Relaxed structures from a DFT study of interstitial H near the interface of amorphous Al2O3 on amorphous InGa3Zn2O8

They can include metastable forms and reference structures, such as a clean host or a free molecule. Learned potentials proposed many of the starting structures, and made any amorphous part.

A periodic cell (Al52Ga30HIn10O158Zn20, charge +1), relaxed in r2SCAN:
271
Lattice="11 0 0 0 11 0 0 0 25.3497" pbc="T T T"
Ga 8.34 3.899 0.235
O 7.86 9.383 0.229
O 0.275 9.905 0.292
In 2.487 3.898 0.446
Zn 7.561 0.338 0.716
Zn 3.604 0.674 0.696
O 5.576 7.184 0.708
Ga 9.575 9.093 0.939
Ga 5.52 5.228 0.969
Ga 3.417 7.331 1.026
O 5.775 3.193 1.212
O 3.662 5.458 1.175
O 8.93 5.458 1.154
O 1.495 7.72 1.216
In 10.963 6.182 1.252
O 8.957 2.816 1.617
O 2.981 2.287 1.68
Zn 10.899 2.866 1.707
O 3.288 10.091 1.728
O 0.352 0.99 1.773
Zn 1.436 9.709 1.911
O 8.973 10.559 2.137
O 6.256 0.348 2.174
O 0.778 4.458 2.32
O 9.846 7.792 2.331
Ga 6.018 2.089 2.619
O 5.994 5.509 2.801
Zn 8.283 6.409 2.759
O 3.916 7.813 2.794
O 7.232 8.003 3.076
Ga 10.277 0.374 3.166
Zn 8.66 3.685 3.272
Ga 5.606 7.282 3.344
Ga 2.806 2.006 3.458
Ga 3.843 9.856 3.452
In 7.271 10.014 3.464
O 0.365 9.827 3.601
O 7.26 2.449 3.942
O 4.631 2.536 3.865
Zn 4.753 4.569 3.892
O 0.935 6.711 3.878
Ga 10.698 8.067 3.958
O 2.852 0.337 4.127
Ga 1.255 4.809 4.075
O 10.001 1.859 4.277
O 8.709 5.249 4.297
Zn 2.776 7.135 4.335
O 5.408 9.774 4.405
O 1.74 2.945 4.578
O 3.097 5.21 4.678
O 8.647 10.684 4.918
O 2.941 8.91 5.047
Zn 1.591 10.344 5.123
Ga 8.305 1.529 5.203
O 5.16 7.226 5.171
Ga 5.482 2.453 5.557
O 5.895 4.262 5.61
O 10.029 8.001 5.636
Zn 10.705 2.902 5.849
O 0.514 4.698 5.826
Ga 4.61 8.855 5.978
O 6.654 1.158 6.126
In 7.805 5.001 6.2
Zn 4.799 5.844 6.394
O 8.751 2.88 6.484
In 2.435 3.857 6.525
Zn 10.744 6.328 6.584
O 4.04 2.429 6.731
In 9.112 9.573 6.675
O 0.554 10.302 6.69
O 4.526 10.451 7.003
O 7.081 9.162 7.208
O 0.951 2.447 7.427
Ga 6.308 10.811 7.38
O 9.178 5.761 7.483
O 1.331 7.054 7.47
O 6.311 6.003 7.638
Zn 1.527 0.588 7.74
O 3.641 5.083 7.738
O 4.211 8.049 7.783
Ga 0.857 8.75 7.758
O 8.841 0.259 8.053
Ga 4.439 1.913 8.442
In 8.02 2.218 8.442
O 10.112 8.868 8.459
O 6.117 1.157 8.704
Zn 2.898 6.709 8.669
Ga 3.856 9.783 8.682
In 6.177 7.816 8.762
O 3.135 0.745 8.904
Ga 5.445 4.822 8.925
O 2.022 9.53 8.905
O 7.121 3.989 9.088
Ga 0.361 2.728 9.192
Zn 8.775 5.116 9.233
O 9.638 3.212 9.497
O 5.477 9.687 9.643
O 0.235 0.875 9.714
O 4.507 3.287 9.658
Ga 9.584 10.919 9.746
O 1.626 3.942 9.782
O 4.863 6.293 9.941
Ga 9.504 7.888 9.876
O 7.78 7.31 9.971
O 10.081 6.225 10.343
Zn 1.888 0.053 10.359
Zn 6.293 0.227 10.558
O 8.204 0.977 10.554
O 2.162 6.934 10.605
Ga 3.084 3.339 10.804
O 9.792 9.46 10.953
In 0.786 5.411 11.112
O 2.992 9.836 11.32
O 2.448 1.766 11.54
In 9.127 2.58 11.612
Zn 7.824 6.293 11.702
Ga 4.407 6.367 11.727
O 10.984 3.528 11.941
Ga 2.208 8.313 11.863
O 5.313 1.032 12.044
O 3.506 4.677 12.025
O 8.227 4.456 12.131
O 6.061 6.883 12.389
Zn 3.662 0.196 12.519
O 10.288 1.12 12.828
Ga 1.074 1.574 12.811
Ga 9.844 9.077 12.776
O 3.489 7.482 12.961
O 8.498 7.81 12.959
O 0.64 8.332 12.955
O 0.67 5.632 13.238
Ga 6.171 1.883 13.383
O 1.955 0.081 13.516
Ga 6.726 8.237 13.484
O 8.02 2.137 13.621
O 5.972 3.695 13.642
Al 0.054 4.06 13.643
O 6.586 10.03 13.747
Zn 4.083 4.139 13.751
Al 7.82 4.082 13.806
O 1.285 2.878 14.071
Al 0.752 7.049 14.211
O 9.705 10.025 14.349
Ga 9.446 0.964 14.56
O 9.564 4.075 14.592
O 7.507 5.592 14.776
Al 3.756 7.51 14.784
O 4.208 5.713 15.006
O 5.524 1.358 15.094
O 5.797 7.609 15.057
O 3.366 9.3 15.096
Al 2.009 10.487 15.15
O 10.358 7.275 15.232
O 2.106 6.81 15.262
Al 6.503 10.848 15.278
O 3.304 3.438 15.504
Al 5.885 5.772 15.583
Al 8.824 6.46 15.655
Al 1.48 2.531 15.842
Al 9.972 8.982 15.779
O 8.101 0.368 15.888
O 10.559 1.919 15.881
Al 2.573 5.148 15.887
O 2.307 0.971 16.044
Al 4.81 2.685 16.149
O 8.337 8.176 16.142
O 0.652 9.675 16.061
O 0.882 4.3 16.152
Al 9.887 3.582 16.38
O 5.858 4.104 16.441
O 5.788 9.81 16.483
Al 6.596 8.198 16.708
Al 4.116 9.387 16.719
O 9.04 5.207 16.93
O 8.174 2.874 16.956
O 4.189 7.678 17.029
O 6.68 6.348 17.155
Al 7.365 4.41 17.335
Al 8.061 1.2 17.467
O 2.72 5.342 17.634
O 2.959 10.225 17.63
O 4.4 1.946 17.657
O 1.629 2.548 17.817
Al 1.214 9.647 17.786
Al 2.769 1.047 17.931
O 10.39 3.484 18.224
Al 1.248 4.379 18.221
Al 3.052 6.995 18.171
O 1.599 7.986 18.218
O 6.632 0.6 18.319
O 10.339 9.059 18.288
H 8.973 7.746 18.435
O 9.463 0.809 18.482
O 0.148 5.8 18.525
O 6.881 8.492 18.453
O 0.98 0.211 18.62
Al 0.023 1.817 18.565
Al 9.546 5.041 18.909
Al 7.143 6.748 18.91
Al 0.07 7.479 19.002
O 7.594 4.84 19.056
O 8.953 6.998 19.063
Al 5.239 1.555 19.208
Al 6.459 10.047 19.389
Al 9.572 10.277 19.405
O 3.495 0.949 19.674
O 4.801 9.348 19.678
O 3.522 6.833 19.837
O 1.887 4.309 20.047
O 6.07 2.911 20.127
O 5.963 6.404 20.135
O 8.051 10.046 20.216
O 0.541 1.903 20.28
Al 1.071 0.162 20.523
O 5.812 0.46 20.615
Al 6.165 4.674 20.595
O 9.822 4.817 20.65
O 2.185 9.749 20.614
O 0.305 7.491 20.717
Al 4.972 7.846 20.704
Al 3.867 10.49 20.692
Al 2.991 5.497 20.832
O 10.515 10.362 20.842
Al 1.367 3.07 21.234
O 4.411 4.572 21.381
Al 6.66 1.804 21.501
Al 0.134 5.828 21.584
Al 1.836 8.169 21.602
O 6.353 8.575 21.619
O 3.674 8.239 21.941
Al 7.699 9.579 21.904
O 8.34 2.367 21.965
O 7.255 4.889 22.044
O 1.893 6.246 21.987
Al 8.954 4.242 22.145
O 1.101 0.407 22.314
O 2.728 2.482 22.266
O 0.418 3.994 22.376
O 4.005 10.969 22.491
Al 10.709 10.197 22.647
Al 4.186 3.396 22.686
O 9.178 9.065 22.747
O 7.186 0.13 22.836
O 5.692 2.477 22.841
O 9.846 6.042 22.793
Al 2.567 0.85 23.073
O 0.898 8.836 23.07
O 5.06 6.381 23.394
Al 8.541 1.409 23.475
Al 6.64 5.776 23.464
Al 4.285 7.906 23.534
Al 5.459 10.816 23.54
Al 9.305 7.482 23.581
O 10.021 0.497 23.904
O 9.3 3.755 23.946
Al 0.065 3.971 24.081
O 7.637 7.118 24.068
O 5.457 9.153 24.157
O 4.082 3.489 24.441
O 2.157 0.571 24.726
O 2.947 8.013 24.667
Al 5.746 2.611 24.777
O 6.672 4.582 24.833
Al 1.121 8.39 24.813
O 5.168 0.879 24.909
O 7.57 1.933 24.872
O 0.951 5.176 24.992
O 10.33 7.709 25.011
O 0.549 2.608 25.094
Al 6.644 8.21 25.096
Al 0.447 0.764 25.257

A periodic cell (Al52Ga30HIn10O158Zn20, charge +1), relaxed in r2SCAN:
271
Lattice="11 0 0 0 11 0 0 0 25.3497" pbc="T T T"
Ga 8.35 3.903 0.228
O 7.862 9.372 0.214
O 0.273 9.898 0.285
In 2.502 3.9 0.44
Zn 7.556 0.319 0.713
Zn 3.584 0.675 0.685
O 5.586 7.195 0.685
Ga 9.578 9.084 0.928
Ga 5.532 5.234 0.953
Ga 3.441 7.344 0.994
O 8.941 5.469 1.134
O 5.785 3.192 1.205
O 3.677 5.468 1.151
In 10.979 6.187 1.246
O 1.515 7.721 1.186
O 8.969 2.826 1.612
O 2.981 2.287 1.678
Zn 10.915 2.86 1.705
O 3.286 10.094 1.725
O 0.351 0.98 1.767
Zn 1.435 9.695 1.903
O 8.979 10.549 2.133
O 6.271 0.35 2.185
O 0.781 4.46 2.32
O 9.867 7.793 2.33
Ga 6.039 2.095 2.616
Zn 8.295 6.409 2.744
O 6.011 5.518 2.783
O 3.935 7.817 2.774
O 7.254 8.005 3.078
Ga 10.283 0.368 3.166
Zn 8.683 3.691 3.27
Ga 5.624 7.292 3.334
Ga 3.854 9.862 3.444
Ga 2.824 2.009 3.461
In 7.292 10.016 3.473
O 0.378 9.825 3.604
O 4.649 2.547 3.86
O 7.278 2.46 3.943
Zn 4.781 4.582 3.893
O 0.952 6.72 3.866
Ga 10.708 8.066 3.967
O 2.868 0.34 4.133
Ga 1.269 4.817 4.068
O 10.019 1.865 4.272
O 8.732 5.259 4.29
Zn 2.799 7.136 4.309
O 5.422 9.762 4.391
O 1.754 2.95 4.579
O 3.113 5.213 4.662
O 8.681 10.687 4.921
O 2.958 8.906 5.04
Zn 1.605 10.332 5.125
Ga 8.33 1.536 5.203
O 5.178 7.221 5.163
Ga 5.516 2.463 5.547
O 5.923 4.275 5.609
O 10.079 8.02 5.668
Zn 10.733 2.917 5.841
O 0.54 4.716 5.823
Ga 4.629 8.852 5.966
O 6.676 1.154 6.104
In 7.837 5.008 6.197
Zn 4.831 5.856 6.411
O 8.777 2.889 6.487
In 2.47 3.878 6.509
Zn 10.781 6.334 6.612
O 4.071 2.442 6.719
In 9.163 9.6 6.702
O 0.588 10.301 6.712
O 4.571 10.448 6.987
O 7.136 9.176 7.227
O 0.99 2.475 7.426
Ga 6.347 10.822 7.375
O 9.203 5.77 7.483
O 1.34 7.056 7.547
Zn 1.555 0.615 7.725
O 3.659 5.096 7.739
O 6.345 6.009 7.653
O 4.252 8.05 7.779
Ga 0.875 8.76 7.805
O 8.882 0.289 8.066
Ga 4.469 1.929 8.43
In 8.071 2.248 8.466
O 10.142 8.934 8.545
O 6.155 1.183 8.687
Zn 2.937 6.715 8.702
Ga 3.9 9.786 8.662
In 6.218 7.83 8.769
O 3.172 0.741 8.87
O 2.078 9.507 8.927
Ga 5.491 4.838 8.951
O 7.172 4.016 9.129
Ga 0.414 2.75 9.191
Zn 8.812 5.18 9.254
O 9.701 3.261 9.511
O 5.519 9.711 9.635
O 0.288 0.887 9.697
O 4.539 3.3 9.65
O 1.649 3.963 9.837
Ga 9.632 10.934 9.767
O 4.876 6.311 9.945
O 7.82 7.304 9.99
Ga 9.538 7.934 9.97
Zn 1.94 0.035 10.331
O 10.156 6.267 10.35
Zn 6.346 0.266 10.533
O 8.257 1.036 10.547
O 2.256 6.919 10.736
Ga 3.129 3.357 10.813
O 9.784 9.505 11.044
In 0.798 5.407 11.204
O 3.01 9.82 11.334
O 2.531 1.743 11.493
In 9.193 2.656 11.599
Zn 7.763 6.33 11.735
Ga 4.316 6.43 11.716
O 5.384 1.042 12.045
Ga 2.187 8.351 11.969
O 0.013 3.565 12.07
O 8.223 4.496 12.131
O 3.547 4.676 12.051
O 6.005 6.92 12.4
Zn 3.748 0.168 12.5
O 10.395 1.007 12.693
Ga 1.168 1.525 12.743
Ga 9.81 9.158 12.904
O 3.48 7.527 13.043
O 8.453 7.899 13.006
O 0.596 8.39 13.06
O 0.684 5.676 13.311
Ga 6.252 1.851 13.404
O 2.05 0.05 13.517
Ga 6.67 8.24 13.532
O 8.112 2.065 13.599
O 6.063 3.656 13.686
Al 0.179 4.08 13.842
Al 7.862 4.134 13.817
Zn 4.194 4.168 13.755
O 6.448 10.033 13.799
O 1.356 2.757 14.031
Al 0.719 7.084 14.307
Ga 9.631 1.089 14.398
O 9.546 4.003 14.576
O 9.634 10.122 14.559
O 7.511 5.635 14.787
Al 3.762 7.519 14.861
O 4.223 5.714 15.019
O 5.464 1.399 15.103
O 5.788 7.63 15.132
O 3.441 9.311 15.178
Al 2.087 10.478 15.16
O 2.106 6.833 15.313
Al 6.213 10.816 15.314
O 10.346 7.276 15.37
O 3.31 3.447 15.5
Al 5.895 5.812 15.642
H 8.435 10.564 15.55
O 10.546 1.889 15.844
Al 1.551 2.527 15.802
O 0.841 4.291 15.833
Al 2.547 5.143 15.849
Al 8.759 6.517 15.77
O 7.875 0.282 15.943
Al 10.051 8.957 16.048
O 0.747 9.645 16.034
O 2.345 0.964 16.06
O 8.314 8.269 16.129
Al 4.796 2.729 16.19
Al 9.85 3.558 16.363
O 5.846 4.146 16.492
O 5.723 9.785 16.604
Al 6.644 8.232 16.782
O 8.122 2.822 16.921
O 9.031 5.155 16.917
Al 4.082 9.303 16.866
O 4.095 7.588 17.055
O 6.781 6.39 17.175
Al 7.375 4.391 17.367
Al 7.986 1.197 17.536
O 2.644 5.266 17.602
O 4.382 1.958 17.68
O 2.927 10.21 17.684
O 1.613 2.575 17.761
Al 1.211 9.625 17.788
Al 2.755 1.039 17.929
O 10.268 9.115 18.071
O 10.376 3.45 18.175
Al 2.909 6.928 18.166
O 1.469 7.946 18.234
O 6.584 0.599 18.379
O 9.442 0.796 18.43
Al 1.286 4.321 18.367
Al 10.996 1.803 18.535
O 6.942 8.529 18.513
O 0.955 0.22 18.578
O 0.207 5.709 18.576
Al 9.549 5.039 18.957
Al 7.337 6.819 18.956
Al 10.842 7.409 18.966
O 7.598 4.76 19.084
O 9.088 6.853 19.071
Al 5.2 1.54 19.239
Al 9.552 10.252 19.337
Al 6.44 10.005 19.498
O 4.738 9.341 19.581
O 3.447 0.944 19.684
O 3.524 6.769 19.787
O 6.053 2.88 20.148
O 1.961 4.238 20.087
O 6.03 6.417 20.091
O 0.541 1.907 20.244
O 8.073 10.162 20.235
Al 1.076 0.159 20.475
Al 6.213 4.673 20.541
Al 4.96 7.822 20.591
O 2.171 9.736 20.583
O 5.744 0.429 20.652
O 9.875 4.693 20.677
O 0.273 7.476 20.681
Al 3.852 10.459 20.681
O 10.541 10.31 20.761
Al 3.021 5.479 20.855
Al 1.379 3.02 21.264
O 4.449 4.572 21.393
O 6.349 8.687 21.422
Al 6.654 1.774 21.508
Al 1.807 8.151 21.54
Al 0.131 5.812 21.564
O 3.683 8.218 21.865
Al 7.714 9.608 21.889
O 8.335 2.345 21.963
O 7.266 4.871 22.029
O 1.888 6.251 21.955
Al 8.947 4.198 22.141
O 1.084 0.418 22.267
O 2.759 2.443 22.267
O 0.493 3.982 22.407
O 3.976 10.921 22.495
Al 10.711 10.186 22.593
Al 4.206 3.376 22.678
O 9.183 9.06 22.715
O 7.184 0.13 22.835
O 9.852 6.022 22.779
O 5.695 2.438 22.856
O 0.9 8.836 23.036
Al 2.553 0.819 23.057
Al 6.647 5.765 23.438
O 5.081 6.402 23.364
Al 8.546 1.405 23.479
Al 4.279 7.913 23.472
Al 5.448 10.822 23.521
Al 9.321 7.473 23.552
O 10.027 0.483 23.88
O 9.31 3.727 23.937
O 7.642 7.124 24.015
Al 0.076 3.963 24.085
O 5.486 9.139 24.077
O 4.097 3.488 24.436
O 2.961 8.03 24.631
O 2.141 0.548 24.709
Al 5.748 2.591 24.781
O 6.686 4.59 24.824
Al 1.128 8.396 24.785
O 5.163 0.858 24.914
O 7.571 1.919 24.877
O 0.959 5.169 24.999
O 10.337 7.706 24.989
O 0.553 2.597 25.097
Al 6.649 8.204 25.053
Al 0.437 0.752 25.249

A periodic cell (Al52Ga30HIn10O158Zn20, charge -1), relaxed in r2SCAN:
271
Lattice="11 0 0 0 11 0 0 0 25.3497" pbc="T T T"
Ga 8.386 3.892 0.232
O 7.882 9.363 0.246
O 0.307 9.908 0.296
In 2.538 3.893 0.418
Zn 7.578 0.318 0.709
Zn 3.643 0.673 0.688
O 5.657 7.185 0.79
Ga 9.606 9.087 0.933
Ga 5.563 5.221 0.958
Ga 3.445 7.329 1.009
O 5.811 3.178 1.207
O 8.967 5.45 1.17
O 3.704 5.46 1.157
O 1.529 7.725 1.21
In 10.996 6.188 1.257
O 8.998 2.809 1.616
O 3.015 2.292 1.675
Zn 10.942 2.871 1.696
O 3.313 10.102 1.731
O 0.384 0.991 1.772
Zn 1.462 9.71 1.911
O 9.001 10.553 2.141
O 6.285 0.339 2.176
O 0.792 4.463 2.333
O 9.877 7.792 2.333
Ga 6.049 2.083 2.621
O 6.019 5.48 2.805
Zn 8.321 6.391 2.781
O 3.933 7.811 2.779
O 7.277 7.979 3.141
Ga 10.304 0.378 3.162
Zn 8.705 3.66 3.281
Ga 5.63 7.267 3.296
Ga 2.829 2.009 3.453
Ga 3.862 9.855 3.453
In 7.3 10 3.466
O 0.393 9.831 3.603
O 7.29 2.437 3.941
O 4.657 2.525 3.866
Zn 4.777 4.56 3.907
O 0.966 6.717 3.876
Ga 10.726 8.071 3.961
O 2.872 0.342 4.125
Ga 1.273 4.81 4.082
O 10.016 1.854 4.284
O 8.726 5.22 4.315
Zn 2.813 7.132 4.337
O 5.431 9.771 4.395
O 1.761 2.942 4.575
O 3.114 5.201 4.678
O 8.668 10.672 4.926
O 2.962 8.917 5.033
O 5.147 7.214 5.137
Zn 1.618 10.354 5.136
Ga 8.314 1.51 5.215
Ga 5.486 2.434 5.571
O 5.902 4.244 5.623
O 10.025 7.984 5.622
O 0.523 4.693 5.823
Zn 10.701 2.906 5.867
Ga 4.638 8.849 5.968
O 6.655 1.133 6.116
In 7.804 4.977 6.222
Zn 4.795 5.856 6.393
O 8.758 2.85 6.5
In 2.439 3.85 6.532
Zn 10.748 6.325 6.595
O 4.043 2.426 6.736
In 9.115 9.554 6.687
O 0.55 10.287 6.678
O 4.531 10.447 6.982
O 7.071 9.153 7.18
O 0.955 2.453 7.434
O 1.372 7.045 7.419
Ga 6.306 10.804 7.402
O 9.197 5.717 7.484
O 6.303 6.014 7.63
O 3.643 5.083 7.736
Ga 0.869 8.728 7.745
Zn 1.47 0.571 7.787
O 4.209 8.045 7.775
O 8.841 0.233 8.075
O 10.124 8.789 8.414
Ga 4.431 1.919 8.456
In 8.03 2.212 8.48
O 6.115 1.174 8.695
Zn 2.882 6.694 8.706
Ga 3.848 9.788 8.66
In 6.168 7.819 8.764
O 3.139 0.732 8.888
Ga 5.432 4.827 8.924
O 2.015 9.536 8.889
O 7.116 4 9.042
Ga 0.373 2.755 9.204
Zn 8.766 5.143 9.263
O 9.649 3.232 9.511
O 5.494 9.715 9.593
O 0.253 0.88 9.677
O 4.487 3.297 9.662
O 1.611 3.972 9.805
Ga 9.579 10.967 9.791
O 4.84 6.293 9.945
O 7.793 7.307 9.924
Ga 9.518 7.901 9.887
O 10.093 6.237 10.337
Zn 1.92 0.061 10.379
O 8.196 1.033 10.538
Zn 6.283 0.247 10.569
O 2.097 6.943 10.6
Ga 3.06 3.342 10.82
O 9.809 9.483 10.931
In 0.753 5.42 11.218
O 2.998 9.806 11.318
O 2.417 1.748 11.5
In 9.156 2.657 11.637
Zn 7.816 6.349 11.702
Ga 4.423 6.359 11.755
Ga 2.178 8.299 11.886
O 5.259 1.052 12.002
O 3.484 4.681 12.03
O 10.991 3.597 12.051
O 8.18 4.511 12.069
O 6.059 6.921 12.374
Zn 3.671 0.133 12.576
O 10.269 1.118 12.75
Ga 1.056 1.54 12.79
Ga 9.841 9.115 12.787
O 8.479 7.865 12.887
O 3.467 7.462 12.954
O 0.617 8.357 12.977
Ga 6.124 1.931 13.332
O 0.635 5.699 13.323
O 1.935 0.045 13.509
O 7.973 2.183 13.475
O 5.93 3.737 13.596
Ga 6.734 8.23 13.552
O 6.446 10.02 13.693
Al 0.14 4.096 13.844
Zn 4.03 4.12 13.769
Al 7.797 4.122 13.757
O 1.365 2.809 14.021
Al 0.676 7.126 14.315
O 9.646 10.098 14.307
Ga 9.38 1.006 14.497
O 9.502 4.025 14.55
O 7.464 5.61 14.733
Al 3.733 7.502 14.778
O 5.365 1.374 14.985
O 4.162 5.69 15.013
O 5.681 7.589 15.037
O 3.327 9.293 15.088
Al 1.945 10.461 15.167
Al 6.373 10.876 15.208
O 2.086 6.845 15.287
O 10.276 7.374 15.31
O 3.274 3.434 15.523
Al 5.857 5.756 15.59
O 7.897 0.621 15.675
Al 8.749 6.506 15.668
O 10.534 1.923 15.827
Al 1.485 2.517 15.809
O 0.815 4.316 15.841
Al 2.512 5.154 15.858
O 8.109 8.173 15.877
Al 9.778 9.156 15.863
O 2.289 0.949 16.049
Al 4.782 2.681 16.138
O 0.631 9.654 16.075
Al 9.838 3.58 16.364
O 5.863 4.081 16.43
O 5.72 9.833 16.45
Al 6.509 8.196 16.686
Al 4.06 9.377 16.714
O 9.029 5.202 16.883
H 9.14 10.164 16.949
O 8.192 2.862 16.99
O 4.187 7.676 17.055
O 6.694 6.34 17.151
Al 7.379 4.4 17.344
Al 8.122 1.133 17.384
O 4.398 1.917 17.639
O 2.67 5.306 17.603
O 2.933 10.194 17.669
O 1.637 2.601 17.767
Al 1.152 9.601 17.83
Al 2.744 1.019 17.924
O 10.427 3.511 18.19
Al 3.007 6.972 18.158
O 1.557 7.922 18.233
O 6.664 0.598 18.279
Al 1.306 4.353 18.374
O 6.917 8.539 18.393
O 10.492 9.12 18.527
O 1.016 0.27 18.611
O 9.45 0.902 18.577
Al 0.016 1.846 18.577
O 0.243 5.737 18.66
Al 7.357 6.852 18.875
Al 9.571 5.074 18.965
Al 10.9 7.45 19.039
O 7.614 4.787 19.067
O 9.101 6.869 19.068
Al 5.265 1.554 19.179
Al 6.504 10.072 19.318
Al 9.559 10.306 19.412
O 3.527 0.944 19.673
O 4.868 9.364 19.7
O 3.608 6.794 19.793
O 6.061 2.942 20.108
O 2.033 4.255 20.091
O 6.106 6.473 20.09
O 8.042 10.002 20.229
O 0.597 1.946 20.282
Al 1.071 0.184 20.511
Al 6.278 4.728 20.503
O 5.873 0.494 20.602
O 2.186 9.757 20.619
O 9.887 4.706 20.703
Al 5.038 7.838 20.665
Al 3.874 10.478 20.673
Al 3.074 5.511 20.846
O 0.304 7.476 20.766
O 10.478 10.479 20.886
Al 1.456 3.049 21.272
O 4.511 4.635 21.415
Al 6.678 1.857 21.45
Al 0.173 5.809 21.58
Al 1.837 8.156 21.574
O 6.343 8.538 21.733
O 3.698 8.199 21.905
Al 7.715 9.54 21.906
O 8.355 2.346 21.98
O 7.294 4.889 22.038
O 1.941 6.24 21.974
Al 8.969 4.203 22.155
O 1.148 0.431 22.315
O 2.83 2.46 22.274
O 0.553 3.995 22.419
O 4.049 10.929 22.484
Al 10.736 10.21 22.64
Al 4.265 3.415 22.671
O 9.212 9.049 22.75
O 5.749 2.47 22.845
O 9.907 6.016 22.821
O 7.231 0.069 22.882
Al 2.628 0.834 23.066
O 0.934 8.855 23.072
Al 8.539 1.343 23.461
Al 6.678 5.773 23.454
O 5.101 6.391 23.515
Al 4.32 7.919 23.501
Al 5.504 10.788 23.531
Al 9.352 7.468 23.569
O 10.053 0.491 23.915
O 9.347 3.754 23.951
Al 0.107 3.989 24.084
O 7.685 7.101 24.077
O 5.463 9.148 24.21
O 4.144 3.499 24.434
O 2.195 0.57 24.723
O 2.982 8.016 24.656
Al 5.793 2.597 24.767
O 6.723 4.573 24.834
Al 1.155 8.398 24.803
O 5.2 0.87 24.895
O 7.609 1.914 24.874
O 0.994 5.181 25.017
O 10.366 7.709 25.012
O 0.593 2.615 25.098
Al 6.671 8.185 25.093
Al 0.48 0.767 25.245
